Relaxed crystal structures

PbTiTeO6 (P312), relaxed in r2SCAN:
{"group": "P312", "cell": {"a": 5.22, "c": 5.367}, "sites": [["Pb", "1a", 0, 0, 0], ["Ti", "1d", "1/3", "2/3", 0.5], ["Te", "1f", "2/3", "1/3", 0.5], ["O", "6l", 0.3872, 0.0056, 0.2987]]}

Rb2Pb2Ti2O7 (P-3m1), relaxed in r2SCAN:
{"group": "P-3m1", "cell": {"a": 6.017, "c": 8.231}, "sites": [["Rb", "2d", "1/3", "2/3", 0.4129], ["Pb", "2d", "1/3", "2/3", 0.8673], ["Ti", "2c", 0, 0, 0.2242], ["O", "1a", 0, 0, 0], ["O", "6i", 0.1648, 0.8352, 0.7075]]}

K2Pb2Ti2O7 (P-3), relaxed in r2SCAN:
{"group": "P-3", "cell": {"a": 5.922, "c": 8.052}, "sites": [["K", "2d", "1/3", "2/3", 0.5749], ["Pb", "2d", "1/3", "2/3", 0.1325], ["Ti", "2c", 0, 0, 0.2295], ["O", "1a", 0, 0, 0], ["O", "6g", 0.22, 0.33, 0.2973]]}

Cs2Pb2Ti2O7 (P-3m1), relaxed in r2SCAN:
{"group": "P-3m1", "cell": {"a": 6.086, "c": 8.641}, "sites": [["Cs", "2d", "1/3", "2/3", 0.4082], ["Pb", "2d", "1/3", "2/3", 0.8687], ["Ti", "2c", 0, 0, 0.2132], ["O", "1a", 0, 0, 0], ["O", "6i", 0.163, 0.837, 0.7209]]}

Cs6Pb6Ti4Si2O21 (P-31m), relaxed in r2SCAN:
{"group": "P-31m", "cell": {"a": 10.366, "c": 8.568}, "sites": [["Cs", "6k", 0.3288, 0, 0.5936], ["Pb", "6k", 0.3295, 0, 0.1222], ["Ti", "4h", "1/3", "2/3", 0.2144], ["Si", "2e", 0, 0, 0.1933], ["O", "1a", 0, 0, 0], ["O", "2c", "1/3", "2/3", 0], ["O", "6k", 0.1487, 0, 0.2557], ["O", "12l", 0.4972, 0.1707, 0.279]]}

Cs2PbTiO4 (R-3m), relaxed in r2SCAN:
{"group": "R-3m", "cell": {"a": 6.093, "c": 35.633}, "sites": [["Cs", "6c", 0, 0, 0.3138], ["Cs", "6c", 0, 0, 0.2001], ["Pb", "6c", 0, 0, 0.4233], ["Ti", "6c", 0, 0, 0.0726], ["O", "6c", 0, 0, 0.1222], ["O", "18h", 0.1644, 0.3288, 0.0552]]}

RbNaPbTiO4 (R3), relaxed in r2SCAN:
{"group": "R3", "cell": {"a": 5.693, "c": 16.106}, "sites": [["Rb", "3a", 0, 0, 0.517], ["Na", "3a", 0, 0, 0.2757], ["Pb", "3a", 0, 0, 0.7403], ["Ti", "3a", 0, 0, 0.0279], ["O", "3a", 0, 0, 0.1367], ["O", "9b", 0.3299, 0.2851, -0.0068]]}

Rb2PbTiO4 (R3m), relaxed in r2SCAN:
{"group": "R3m", "cell": {"a": 6.004, "c": 17.318}, "sites": [["Rb", "3a", 0, 0, 0], ["Rb", "3a", 0, 0, 0.2434], ["Pb", "3a", 0, 0, 0.4512], ["Ti", "3a", 0, 0, 0.7442], ["O", "3a", 0, 0, 0.8452], ["O", "9b", 0.1667, 0.8333, 0.3741]]}

CsKPbTiO4 (R3), relaxed in r2SCAN:
{"group": "R3", "cell": {"a": 5.943, "c": 17.34}, "sites": [["Cs", "3a", 0, 0, 0.523], ["K", "3a", 0, 0, 0.2852], ["Pb", "3a", 0, 0, 0.7413], ["Ti", "3a", 0, 0, 0.0358], ["O", "3a", 0, 0, 0.1368], ["O", "9b", 0.3302, 0.2311, 0.0003]]}

Rb6Pb6Ti4Si2O21 (P-31m), relaxed in r2SCAN:
{"group": "P-31m", "cell": {"a": 10.248, "c": 8.129}, "sites": [["Rb", "6k", 0.3258, 0, 0.5884], ["Pb", "6k", 0.3295, 0, 0.1237], ["Ti", "4h", "1/3", "2/3", 0.2264], ["Si", "2e", 0, 0, 0.2042], ["O", "1a", 0, 0, 0], ["O", "2c", "1/3", "2/3", 0], ["O", "6k", 0.1502, 0, 0.2695], ["O", "12l", 0.494, 0.1701, 0.2931]]}
